Relaxed structures from a DFT study of interstitial O in amorphous In-Ga-Zn oxide (In:Ga:Zn = 4:1:1)

They can include metastable forms and reference structures, such as a clean host or a free molecule. Learned potentials proposed many of the starting structures, and made any amorphous part.

A periodic cell (Ga12In48O103Zn12), relaxed in r2SCAN:
175
Lattice="13.0452 0 0 0 13.0452 0 0 0 13.0452" pbc="T T T"
O 3.258 8.353 0.177
O 9.892 5.414 0.315
Ga 2.621 12.6 0.333
O 9.591 2.437 0.353
O 5.344 6.056 0.402
O 7.64 8.061 0.527
O 0.834 9.626 0.485
In 12.667 11.482 0.498
O 7.022 3.456 0.601
O 12.357 4.234 0.606
O 0.298 6.827 0.594
O 8.515 11.171 0.711
In 6.541 12.136 0.732
O 6.03 10.002 0.766
O 2.565 1.353 0.894
O 10.835 8.174 1.02
Zn 10.622 0.956 1.267
In 4.055 10.064 1.286
O 2.259 4.309 1.403
In 4.339 4.476 1.449
O 12.618 1.592 1.457
In 8.772 4.129 1.597
In 11.495 6.145 1.551
O 4.482 12.205 1.585
O 7.461 0.797 1.706
Zn 6.47 6.871 1.813
In 1.649 8.016 1.81
O 1.588 12.053 1.887
In 7.978 9.628 1.995
Ga 12.364 3.292 2.248
O 11.942 11.06 2.429
Ga 6.449 2.11 2.55
O 4.745 2.757 2.595
In 1.376 1.009 2.662
O 10.599 3.652 2.676
O 7.901 5.741 2.662
O 2.474 6.499 2.923
In 11.332 9.043 2.939
O 2.956 9.445 2.917
O 12.877 5.219 3.008
Zn 1.073 10.607 3.043
O 10.123 0.656 3.108
Ga 1.644 4.781 3.098
O 5.231 5.528 3.19
O 6.886 8.255 3.218
O 7.026 11.25 3.167
O 0.313 8.748 3.346
O 7.709 3.265 3.372
O 10.744 6.882 3.413
O 0.745 2.902 3.466
O 9.345 9.26 3.578
In 4.561 12.684 3.574
In 8.227 12.897 3.673
O 6.144 0.873 4.047
Ga 6.69 4.768 4.118
In 8.717 7.11 4.052
In 11.401 12.231 4.132
O 0.145 0.212 4.262
O 2.988 0.857 4.259
In 9.704 2.804 4.338
In 3.813 6.441 4.489
In 6.182 9.723 4.52
Zn 3.907 2.843 4.558
O 2.724 4.484 4.596
O 4.508 10.961 4.66
In 11.893 5.703 4.781
Ga 3.207 9.602 4.955
O 1.61 10.754 5.017
O 11.612 10.166 5.054
Zn 13.031 2.334 5.215
O 4.724 8.236 5.165
O 9.551 11.998 5.194
O 8.429 1.388 5.291
O 10.168 4.661 5.338
O 7.25 6.076 5.313
O 5.737 3.557 5.352
In 0.308 9.062 5.621
In 1.687 12.778 5.62
O 11.162 2.065 5.657
O 2.215 8.084 5.719
In 9.605 9.919 5.662
In 6.524 1.613 6.034
O 12.23 7.36 5.962
O 0.003 4.342 6.083
O 9.204 7.811 6.051
O 7.503 10.044 6.097
O 6.057 12.625 6.64
O 0.914 1.404 6.667
O 3.467 2.879 6.684
In 2.007 4.452 6.711
O 3.836 5.759 6.75
In 9.804 0.787 6.79
O 3.672 9.959 6.973
In 11.015 3.808 7.102
In 7.501 7.043 7.127
In 3.88 7.838 7.228
Ga 7.366 11.465 7.24
O 11.628 12.828 7.204
In 5.179 4.181 7.413
In 10.806 7.486 7.424
Zn 4.559 11.782 7.399
O 2.754 12.582 7.461
Zn 2.689 1.57 7.834
O 9.386 2.65 7.788
O 0.195 10.106 7.828
O 6.569 2.599 7.862
O 8.641 12.573 7.943
O 10.242 9.537 7.976
Ga 12.756 1.02 8.121
O 10.202 5.564 8.092
O 5.731 7.805 8.256
O 6.932 5.33 8.379
In 2.305 10.58 8.38
O 12.135 2.722 8.49
In 11.365 11.303 8.596
O 12.407 7.185 8.839
O 1.819 4.638 8.894
O 7.255 10.486 8.886
O 8.284 7.708 9.006
O 2.528 8.047 9.004
In 8.404 3.895 9.086
O 1.354 1.44 9.241
O 4.347 2.995 9.261
Zn 13.041 8.975 9.336
O 4.343 11.044 9.297
Zn 5.515 9.492 9.373
Ga 8.817 9.455 9.447
Ga 5.922 2.078 9.533
O 6.05 0.294 9.638
O 12.278 12.89 9.74
Ga 6.644 6.777 9.826
In 1.172 6.441 9.851
In 0.346 3.23 10.037
In 11.024 5.894 9.995
O 9.747 11.124 10.021
In 7.905 12.366 9.975
O 3.377 8.476 10.158
O 1.469 10.866 10.22
O 9.927 4.199 10.515
O 5.108 5.699 10.508
In 1.324 12.898 10.54
O 7.106 3.007 10.669
In 3.394 4.151 10.658
O 12.793 5.12 10.89
O 0.664 8.228 10.959
O 5.899 8.362 11.021
In 4.827 12.227 10.998
O 8.984 0.554 11.236
Zn 11.028 0.602 11.188
O 7.712 6.027 11.209
O 10.782 7.425 11.293
O 3.245 0.436 11.448
O 8.617 9.244 11.386
O 12.163 2.165 11.511
O 2.51 5.926 11.478
O 6.651 11.271 11.569
O 1.684 3.22 11.689
In 2.111 9.558 11.772
In 4.281 7.129 11.864
In 6.354 4.64 12.003
O 11.75 10.315 11.982
Ga 6.907 9.419 12.202
In 9.826 10.999 12.173
In 10.859 3.657 12.258
O 4.48 3.607 12.438
In 9.068 7.191 12.381
O 5.849 0.724 12.521
In 7.76 1.745 12.495
In 12.257 8.38 12.502
O 3.401 11.072 12.54
O 0.863 12.827 12.523
Zn 4.129 1.749 12.756
Zn 0.69 1.821 12.841
In 1.101 5.013 12.81
O 10.98 12.691 12.941

A periodic cell (Ga12In48O103Zn12), relaxed in HSE06:
175
Lattice="13.0452 0 0 0 13.0452 0 0 0 13.0452" pbc="T T T"
O 3.266 8.36 0.165
O 9.589 2.438 0.342
O 9.894 5.414 0.339
Ga 2.59 12.601 0.313
O 5.342 6.053 0.409
O 7.665 8.071 0.527
O 0.837 9.621 0.473
In 12.659 11.472 0.487
O 7.053 3.478 0.565
O 12.358 4.237 0.605
O 0.311 6.819 0.598
O 8.494 11.15 0.683
In 6.542 12.139 0.736
O 6.031 10.002 0.76
O 2.558 1.34 0.897
O 10.873 8.156 1.029
Zn 10.614 0.955 1.259
In 4.059 10.073 1.274
O 2.277 4.344 1.407
In 4.354 4.473 1.447
O 12.613 1.598 1.452
In 8.77 4.125 1.603
In 11.504 6.145 1.553
O 4.508 12.191 1.608
O 7.45 0.787 1.739
Zn 6.488 6.871 1.809
In 1.657 8.02 1.799
O 1.568 12.059 1.868
In 7.974 9.631 1.996
Ga 12.356 3.291 2.249
O 11.934 11.044 2.412
Ga 6.448 2.086 2.599
O 4.761 2.765 2.593
In 1.357 1.001 2.656
O 10.584 3.613 2.678
O 7.9 5.733 2.674
In 11.337 9.034 2.925
O 2.956 9.453 2.893
O 12.864 5.202 3.014
O 2.442 6.521 2.953
Zn 1.084 10.601 3.023
O 10.119 0.617 3.097
Ga 1.638 4.792 3.096
O 5.22 5.526 3.203
O 6.896 8.26 3.224
O 7.056 11.232 3.183
O 0.311 8.745 3.328
O 7.703 3.267 3.38
O 10.742 6.866 3.415
O 0.734 2.889 3.461
O 9.355 9.242 3.557
In 4.546 12.672 3.583
In 8.236 12.883 3.679
O 6.121 0.857 4.073
Ga 6.684 4.775 4.125
In 8.722 7.107 4.051
In 11.393 12.211 4.105
O 0.131 0.184 4.246
O 2.968 0.83 4.249
In 9.698 2.812 4.353
In 3.804 6.441 4.485
In 6.186 9.715 4.523
Zn 3.903 2.864 4.56
O 2.711 4.493 4.595
O 4.515 10.943 4.651
In 11.892 5.699 4.784
Ga 3.207 9.596 4.954
O 11.61 10.146 5.045
O 1.61 10.742 5.004
Zn 13.023 2.342 5.225
O 4.712 8.232 5.156
O 9.563 11.984 5.185
O 8.428 1.382 5.287
O 10.187 4.651 5.346
O 7.272 6.072 5.318
O 5.733 3.552 5.359
In 0.31 9.043 5.574
In 9.602 9.911 5.629
In 1.664 12.758 5.596
O 11.147 2.072 5.667
O 2.212 8.093 5.723
In 6.526 1.602 6.037
O 12.236 7.354 5.957
O 0.014 4.344 6.084
O 9.206 7.818 6.056
O 7.515 10.065 6.08
O 0.88 1.357 6.663
O 3.436 2.891 6.694
In 2.008 4.474 6.718
O 3.836 5.761 6.746
O 6.055 12.624 6.656
In 9.791 0.809 6.804
O 3.661 9.949 6.983
In 11.017 3.814 7.111
In 7.514 7.023 7.137
In 3.881 7.838 7.225
Ga 7.376 11.472 7.235
O 11.583 12.845 7.241
In 5.168 4.172 7.415
In 10.822 7.497 7.417
Zn 4.55 11.779 7.401
O 2.739 12.567 7.429
Zn 2.635 1.547 7.786
O 6.548 2.591 7.841
O 9.383 2.677 7.8
O 0.191 10.135 7.857
O 8.62 12.602 7.944
O 10.256 9.526 8.006
Ga 12.736 1.018 8.138
O 10.237 5.584 8.094
O 5.73 7.8 8.242
O 6.943 5.324 8.386
In 2.298 10.592 8.37
O 12.147 2.733 8.487
In 11.361 11.305 8.601
O 12.422 7.181 8.837
O 1.814 4.651 8.893
O 7.267 10.496 8.876
O 8.264 7.716 9.004
O 2.554 8.026 9.026
In 8.419 3.914 9.108
O 1.347 1.438 9.243
O 4.386 3.063 9.272
Zn 0.004 8.963 9.328
O 4.352 11.05 9.295
Zn 5.528 9.493 9.37
Ga 8.818 9.46 9.442
Ga 5.933 2.1 9.525
O 6.052 0.321 9.668
O 12.287 12.884 9.743
Ga 6.646 6.789 9.831
In 1.185 6.442 9.862
In 0.351 3.239 10.036
In 11.052 5.905 9.993
O 9.744 11.141 10.022
In 7.9 12.376 9.973
O 3.365 8.469 10.158
O 1.515 10.881 10.222
O 9.94 4.232 10.524
O 5.117 5.716 10.528
In 1.326 12.898 10.534
O 7.119 3.023 10.658
In 3.4 4.159 10.675
O 12.81 5.125 10.882
O 0.668 8.233 10.96
O 5.906 8.368 11.025
In 4.829 12.231 10.99
O 8.967 0.568 11.228
Zn 11.023 0.607 11.191
O 7.709 6.036 11.217
O 10.789 7.4 11.319
O 8.623 9.248 11.376
O 3.247 0.421 11.457
O 12.15 2.186 11.502
O 2.518 5.923 11.484
O 6.639 11.274 11.556
O 1.682 3.23 11.684
In 2.115 9.559 11.77
In 4.288 7.136 11.868
In 6.354 4.651 11.998
O 11.732 10.296 12.008
Ga 6.918 9.431 12.2
In 9.822 10.993 12.166
In 10.852 3.666 12.266
O 4.488 3.603 12.442
In 9.068 7.178 12.377
O 5.868 0.726 12.541
In 7.757 1.76 12.483
In 12.268 8.37 12.504
O 0.843 12.828 12.506
O 3.386 11.076 12.555
Zn 4.137 1.74 12.772
Zn 0.671 1.823 12.833
In 1.106 5.013 12.811
O 10.973 12.679 12.933

A periodic cell (Ga12In48O103Zn12, charge -1, net moment 1 μB), relaxed in r2SCAN:
175
Lattice="13.0452 0 0 0 13.0452 0 0 0 13.0452" pbc="T T T"
O 9.898 5.411 0.329
O 3.267 8.342 0.251
Ga 2.62 12.603 0.329
O 9.594 2.431 0.364
O 5.358 6.067 0.403
O 7.665 8.07 0.534
O 0.841 9.63 0.47
In 12.679 11.483 0.49
O 7.037 3.46 0.599
O 12.368 4.241 0.608
O 0.305 6.832 0.584
O 8.516 11.174 0.709
In 6.542 12.143 0.735
O 6.042 10.004 0.769
O 2.575 1.349 0.905
O 10.852 8.177 1.011
Zn 10.63 0.955 1.278
In 4.062 10.068 1.292
O 2.251 4.296 1.392
O 12.625 1.599 1.456
In 4.33 4.499 1.453
In 11.509 6.158 1.544
In 8.775 4.131 1.607
O 4.496 12.206 1.601
O 7.463 0.796 1.723
Zn 6.471 6.88 1.815
In 1.661 8.018 1.802
O 1.583 12.052 1.883
In 7.982 9.637 2.005
Ga 12.368 3.297 2.25
O 11.941 11.061 2.421
Ga 6.444 2.11 2.556
O 4.746 2.77 2.595
In 1.375 1.004 2.669
O 10.601 3.639 2.683
O 7.893 5.741 2.663
O 2.49 6.482 2.891
In 11.327 9.046 2.932
O 2.956 9.458 2.923
O 12.878 5.221 3.013
Zn 1.072 10.598 3.036
O 10.123 0.65 3.114
Ga 1.646 4.779 3.089
O 5.217 5.538 3.198
O 6.885 8.257 3.218
O 7.031 11.245 3.182
O 0.305 8.736 3.328
O 7.705 3.268 3.378
O 10.737 6.875 3.407
O 0.741 2.899 3.471
O 9.344 9.258 3.586
In 4.551 12.685 3.588
In 8.224 12.897 3.683
O 6.134 0.875 4.052
Ga 6.67 4.769 4.121
In 8.712 7.106 4.055
In 11.396 12.219 4.131
O 0.135 0.207 4.264
O 2.971 0.847 4.27
In 9.698 2.804 4.347
In 3.788 6.464 4.496
In 6.175 9.714 4.531
Zn 3.903 2.848 4.564
O 2.714 4.483 4.595
O 4.504 10.96 4.665
In 11.892 5.71 4.786
Ga 3.204 9.592 4.947
O 11.607 10.161 5.04
O 1.594 10.739 5.005
Zn 13.023 2.328 5.215
O 4.736 8.23 5.187
O 9.549 11.995 5.2
O 8.422 1.387 5.295
O 10.17 4.661 5.345
O 7.241 6.069 5.312
O 5.729 3.552 5.352
O 2.213 8.049 5.603
In 0.302 9.044 5.614
In 1.659 12.748 5.635
O 11.154 2.062 5.663
In 9.604 9.919 5.683
In 6.511 1.601 6.042
O 12.174 7.376 5.967
O 0 4.345 6.087
O 9.163 7.809 6.051
O 7.492 10.042 6.109
O 6.019 12.618 6.636
O 0.893 1.394 6.667
O 3.465 2.861 6.685
In 2.01 4.442 6.714
O 3.832 5.743 6.743
In 9.79 0.779 6.803
O 3.646 9.945 6.949
In 11.015 3.8 7.107
In 7.416 7.092 7.108
O 11.607 12.83 7.227
In 3.781 7.815 7.265
Ga 7.318 11.455 7.26
In 5.182 4.183 7.419
In 10.735 7.457 7.442
Zn 4.504 11.763 7.357
O 2.715 12.558 7.468
Zn 2.674 1.533 7.801
O 6.578 2.604 7.85
O 9.39 2.643 7.806
O 0.157 10.142 7.807
O 8.578 12.597 7.933
O 10.213 9.543 7.951
Ga 12.746 1.02 8.135
O 10.15 5.519 8.125
O 5.678 7.801 8.261
O 6.926 5.346 8.371
In 2.326 10.45 8.444
O 12.145 2.731 8.498
O 2.16 8.049 8.633
In 11.414 11.27 8.606
O 12.343 7.13 8.816
O 1.846 4.62 8.891
O 7.228 10.484 8.904
O 8.271 7.721 8.979
In 8.442 3.954 9.079
O 1.363 1.451 9.237
Zn 0.077 8.868 9.207
O 4.391 3.036 9.268
O 4.354 11.068 9.274
Zn 5.434 9.454 9.429
Ga 8.803 9.469 9.434
Ga 5.955 2.101 9.532
O 6.062 0.319 9.662
O 12.29 12.897 9.747
In 1.251 6.473 9.801
Ga 6.663 6.78 9.831
In 0.376 3.244 10.034
In 11.063 5.872 10.008
O 9.757 11.136 9.998
In 7.906 12.37 9.97
O 1.475 10.886 10.237
O 3.529 8.617 10.375
O 9.965 4.181 10.529
O 5.132 5.713 10.528
In 1.348 12.904 10.526
O 7.141 3.025 10.668
In 3.419 4.165 10.669
O 12.856 5.139 10.877
O 0.662 8.229 10.931
O 5.999 8.335 11.033
In 4.829 12.229 10.989
Zn 11.052 0.607 11.19
O 7.755 6.007 11.193
O 8.994 0.53 11.256
O 10.791 7.4 11.306
O 3.26 0.45 11.45
O 8.648 9.261 11.382
O 12.183 2.175 11.513
O 2.537 5.938 11.473
O 6.654 11.281 11.578
O 1.709 3.222 11.692
In 2.131 9.546 11.766
In 4.294 7.174 11.868
In 6.368 4.653 12.008
O 11.739 10.327 11.997
Ga 6.945 9.436 12.211
In 9.826 11.03 12.161
In 10.869 3.646 12.279
In 9.081 7.191 12.384
O 5.86 0.737 12.534
In 7.769 1.752 12.487
O 4.496 3.614 12.452
In 12.27 8.389 12.472
O 0.871 12.84 12.514
O 3.411 11.085 12.553
Zn 0.708 1.829 12.84
Zn 4.137 1.756 12.765
In 1.109 5.03 12.786
O 10.995 12.705 12.945

A periodic cell (Ga12In48O103Zn12, charge -1, net moment 1 μB), relaxed in HSE06:
175
Lattice="13.0452 0 0 0 13.0452 0 0 0 13.0452" pbc="T T T"
O 3.275 8.348 0.25
Ga 2.59 12.604 0.311
O 9.593 2.431 0.352
O 9.898 5.41 0.355
O 5.359 6.059 0.414
O 7.686 8.079 0.533
O 0.84 9.626 0.469
In 12.67 11.477 0.483
O 7.069 3.48 0.562
O 12.367 4.244 0.607
O 0.317 6.825 0.591
O 8.497 11.15 0.677
In 6.546 12.146 0.74
O 6.043 10.005 0.764
O 2.568 1.337 0.908
O 10.886 8.161 1.023
Zn 10.622 0.952 1.27
In 4.069 10.077 1.287
O 2.269 4.333 1.394
O 12.62 1.603 1.451
In 4.346 4.49 1.453
In 11.517 6.158 1.548
In 8.773 4.126 1.613
O 4.522 12.194 1.624
O 7.455 0.783 1.761
Zn 6.491 6.88 1.813
In 1.67 8.021 1.794
O 1.557 12.06 1.863
In 7.981 9.638 2.006
Ga 12.36 3.294 2.25
O 11.933 11.046 2.407
Ga 6.446 2.084 2.606
O 4.763 2.774 2.593
In 1.355 0.995 2.665
O 10.586 3.599 2.686
O 7.893 5.733 2.678
O 2.458 6.504 2.922
In 11.331 9.038 2.921
O 2.953 9.47 2.903
O 12.865 5.203 3.017
Zn 1.084 10.594 3.019
O 10.122 0.607 3.103
Ga 1.641 4.79 3.086
O 5.205 5.531 3.211
O 6.897 8.261 3.222
O 7.065 11.226 3.197
O 0.302 8.733 3.312
O 7.7 3.27 3.385
O 10.735 6.858 3.411
O 0.73 2.885 3.466
O 9.355 9.24 3.569
In 4.534 12.676 3.596
In 8.238 12.88 3.69
O 6.111 0.859 4.08
Ga 6.666 4.776 4.127
In 8.717 7.105 4.056
In 11.39 12.197 4.109
O 0.122 0.181 4.255
O 2.949 0.817 4.261
In 9.691 2.813 4.364
In 3.78 6.467 4.492
In 6.181 9.707 4.534
Zn 3.903 2.873 4.566
O 2.701 4.492 4.593
O 4.516 10.944 4.651
In 11.891 5.703 4.787
Ga 3.209 9.589 4.944
O 11.607 10.14 5.034
O 1.594 10.728 4.994
Zn 13.015 2.329 5.226
O 4.725 8.23 5.17
O 9.563 11.981 5.196
O 8.421 1.38 5.292
O 7.258 6.068 5.318
O 5.726 3.547 5.357
O 10.187 4.652 5.352
O 2.212 8.056 5.602
In 0.307 9.023 5.562
In 1.64 12.729 5.621
O 11.138 2.072 5.673
In 9.604 9.911 5.661
In 6.513 1.588 6.044
O 12.188 7.365 5.962
O 0.009 4.346 6.088
O 9.167 7.81 6.057
O 7.504 10.065 6.092
O 0.862 1.352 6.667
O 3.436 2.875 6.694
In 2.009 4.462 6.719
O 3.832 5.745 6.738
O 6.016 12.617 6.654
In 9.779 0.805 6.818
O 3.639 9.938 6.95
In 11.016 3.807 7.117
In 7.432 7.063 7.122
Ga 7.331 11.467 7.25
In 3.774 7.815 7.261
O 11.564 12.851 7.264
In 5.17 4.174 7.417
In 10.758 7.469 7.432
Zn 4.494 11.76 7.361
O 2.703 12.547 7.443
Zn 2.63 1.516 7.766
O 6.549 2.592 7.829
O 9.384 2.674 7.817
O 0.15 10.172 7.845
O 8.56 12.629 7.935
O 10.218 9.538 7.964
O 10.182 5.54 8.128
Ga 12.73 1.02 8.152
O 5.675 7.794 8.243
O 6.935 5.337 8.382
In 2.326 10.44 8.44
O 12.155 2.743 8.498
In 11.41 11.275 8.606
O 2.182 8.054 8.65
O 12.348 7.144 8.818
O 1.843 4.638 8.888
O 7.248 10.498 8.891
O 8.246 7.73 8.981
In 8.46 3.978 9.103
O 1.358 1.452 9.243
Zn 0.094 8.865 9.21
O 4.421 3.091 9.281
O 4.364 11.06 9.274
Zn 5.475 9.46 9.404
Ga 8.807 9.474 9.426
Ga 5.964 2.119 9.524
O 6.064 0.341 9.692
O 12.299 12.893 9.749
In 1.272 6.485 9.805
Ga 6.66 6.793 9.84
In 0.381 3.256 10.032
In 11.092 5.887 10.008
O 9.759 11.148 9.998
In 7.903 12.38 9.969
O 1.523 10.897 10.242
O 3.528 8.619 10.403
O 9.978 4.221 10.542
In 1.349 12.902 10.519
O 5.138 5.73 10.55
O 7.152 3.04 10.654
In 3.423 4.17 10.685
O 12.878 5.152 10.863
O 0.67 8.232 10.942
O 5.993 8.347 11.037
In 4.829 12.226 10.978
O 8.981 0.55 11.241
Zn 11.05 0.612 11.191
O 7.748 6.017 11.202
O 10.798 7.375 11.337
O 8.651 9.263 11.369
O 3.264 0.43 11.459
O 12.171 2.198 11.504
O 2.546 5.936 11.477
O 6.642 11.284 11.563
O 1.705 3.234 11.688
In 2.126 9.553 11.779
In 4.302 7.173 11.887
In 6.368 4.66 12.003
O 11.727 10.307 12.024
Ga 6.954 9.448 12.206
In 9.826 11.018 12.153
In 10.861 3.655 12.287
In 9.077 7.176 12.382
In 7.768 1.768 12.471
O 4.504 3.607 12.454
In 12.278 8.378 12.478
O 0.853 12.84 12.496
O 5.884 0.739 12.556
O 3.397 11.087 12.573
Zn 4.148 1.743 12.78
Zn 0.69 1.83 12.833
In 1.111 5.033 12.785
O 10.986 12.691 12.935

A periodic cell (Ga12In48O103Zn12, charge -2), relaxed in r2SCAN:
175
Lattice="13.0452 0 0 0 13.0452 0 0 0 13.0452" pbc="T T T"
O 3.246 8.402 0.144
Ga 2.644 12.639 0.338
O 9.602 2.424 0.405
O 9.908 5.412 0.356
O 5.4 6.092 0.404
O 7.133 3.605 0.478
O 7.635 8.132 0.52
In 12.666 11.531 0.489
O 0.319 6.821 0.611
O 0.789 9.63 0.558
O 12.388 4.221 0.655
O 6.054 10.105 0.796
O 8.532 11.323 0.817
In 6.542 12.273 0.773
O 2.597 1.378 0.908
O 10.831 8.144 1.036
Zn 10.676 0.961 1.24
In 4.084 10.11 1.339
O 2.305 4.305 1.393
O 12.658 1.585 1.46
In 4.398 4.498 1.459
In 8.775 4.143 1.64
In 11.522 6.126 1.576
O 4.506 12.258 1.642
Zn 6.48 6.931 1.847
In 1.658 7.981 1.843
O 1.578 12.051 1.86
In 7.922 9.713 2.017
O 7.283 0.822 2.079
Ga 12.362 3.268 2.293
O 11.955 11.064 2.4
In 1.42 0.994 2.693
O 4.759 2.817 2.656
O 10.598 3.639 2.734
O 7.956 5.819 2.679
O 2.508 6.46 2.912
In 11.372 9.052 2.912
O 2.941 9.407 2.881
Ga 6.402 2.137 3.027
O 12.908 5.209 3.041
Zn 1.088 10.587 3.026
O 10.229 0.613 3.055
Ga 1.677 4.739 3.099
O 5.269 5.668 3.121
O 6.863 8.332 3.199
O 0.324 8.72 3.348
O 7.008 11.293 3.321
O 10.82 6.901 3.441
O 0.755 2.886 3.48
O 7.72 3.388 3.456
O 9.363 9.271 3.525
In 8.373 12.865 3.625
In 4.61 12.696 3.656
In 8.813 7.171 4.056
In 11.464 12.225 4.115
Ga 6.706 4.974 4.154
O 0.175 0.212 4.3
O 2.934 0.766 4.252
In 9.653 2.908 4.442
O 5.776 1.123 4.522
In 3.811 6.389 4.522
O 2.73 4.466 4.611
In 6.118 9.714 4.571
O 4.423 10.89 4.557
Zn 4.056 2.848 4.673
In 11.968 5.732 4.827
Ga 3.164 9.539 4.962
O 11.659 10.167 5.002
O 1.584 10.72 4.993
O 9.587 12.001 5.131
O 8.411 1.348 5.226
Zn 0.009 2.262 5.222
O 4.701 8.183 5.2
O 5.69 3.92 5.309
O 7.328 6.305 5.308
O 10.228 4.72 5.402
O 11.165 2.074 5.64
In 9.647 9.921 5.574
O 2.18 8.025 5.652
In 0.304 9.055 5.683
In 1.729 12.711 5.665
O 0.04 4.309 6.117
O 12.258 7.345 6.059
O 9.422 7.846 6.082
O 7.4 9.625 6.174
In 6.729 1.04 6.452
O 6.128 12.071 6.575
O 0.918 1.35 6.698
O 3.505 2.855 6.685
In 2.05 4.419 6.743
In 9.835 0.764 6.767
O 3.806 5.741 6.783
O 3.59 9.915 6.939
In 7.461 7.513 6.99
In 11.103 3.796 7.125
O 11.616 12.831 7.223
In 5.276 4.207 7.345
In 3.797 7.788 7.273
Ga 7.648 11.186 7.314
Zn 4.528 11.607 7.449
O 9.465 10.591 7.533
O 2.836 12.579 7.478
In 10.836 7.402 7.557
O 9.41 2.679 7.725
Zn 2.736 1.513 7.798
O 6.533 2.538 7.807
O 0.185 9.999 7.843
O 8.209 12.998 7.827
Ga 12.779 0.985 8.158
O 10.22 5.476 8.207
O 6.976 5.341 8.32
O 5.707 7.823 8.277
O 12.165 2.695 8.543
In 2.253 10.214 8.493
In 11.317 11.217 8.546
O 12.556 6.907 8.836
O 1.884 4.619 8.938
O 8.272 7.817 8.926
In 8.515 4.001 9.025
O 2.594 8.08 8.969
O 10.826 9.057 8.982
O 7.288 10.52 9.039
O 1.422 1.457 9.254
O 4.4 3.095 9.252
Zn 12.72 8.828 9.409
Zn 5.635 9.489 9.354
O 4.302 10.88 9.373
Ga 5.929 2.141 9.525
Ga 8.98 9.503 9.493
O 5.96 0.342 9.66
Ga 6.707 6.726 9.662
O 12.335 12.849 9.713
In 1.362 6.543 9.786
In 7.877 12.482 9.948
In 0.428 3.245 10.051
In 11.163 5.812 10.075
O 9.715 11.319 10.073
O 1.559 10.882 10.294
O 5.144 5.795 10.49
In 1.386 12.9 10.512
O 7.14 3.102 10.589
O 9.953 4.178 10.588
In 3.437 4.201 10.659
O 12.92 5.099 10.975
O 0.687 8.277 10.972
In 4.812 12.161 10.982
Zn 11.055 0.618 11.103
O 9 0.723 11.139
O 7.742 6.148 11.146
O 5.748 8.525 11.097
O 10.839 7.321 11.382
O 8.639 9.299 11.426
O 3.316 0.435 11.503
O 12.213 2.166 11.519
O 2.589 5.997 11.501
O 6.678 11.378 11.632
O 1.766 3.221 11.712
In 6.405 4.738 11.945
In 4.36 7.153 11.947
In 2.019 9.634 11.896
O 11.703 10.307 12.067
Ga 6.896 9.491 12.206
In 9.794 11.065 12.202
In 10.899 3.629 12.315
In 7.803 1.916 12.381
O 4.542 3.657 12.434
In 9.09 7.224 12.421
In 12.259 8.372 12.53
O 0.898 12.838 12.499
O 5.963 0.858 12.588
O 3.417 11.086 12.595
Zn 4.19 1.794 12.785
In 1.138 5.023 12.804
Zn 0.738 1.837 12.851
O 10.992 12.737 12.874
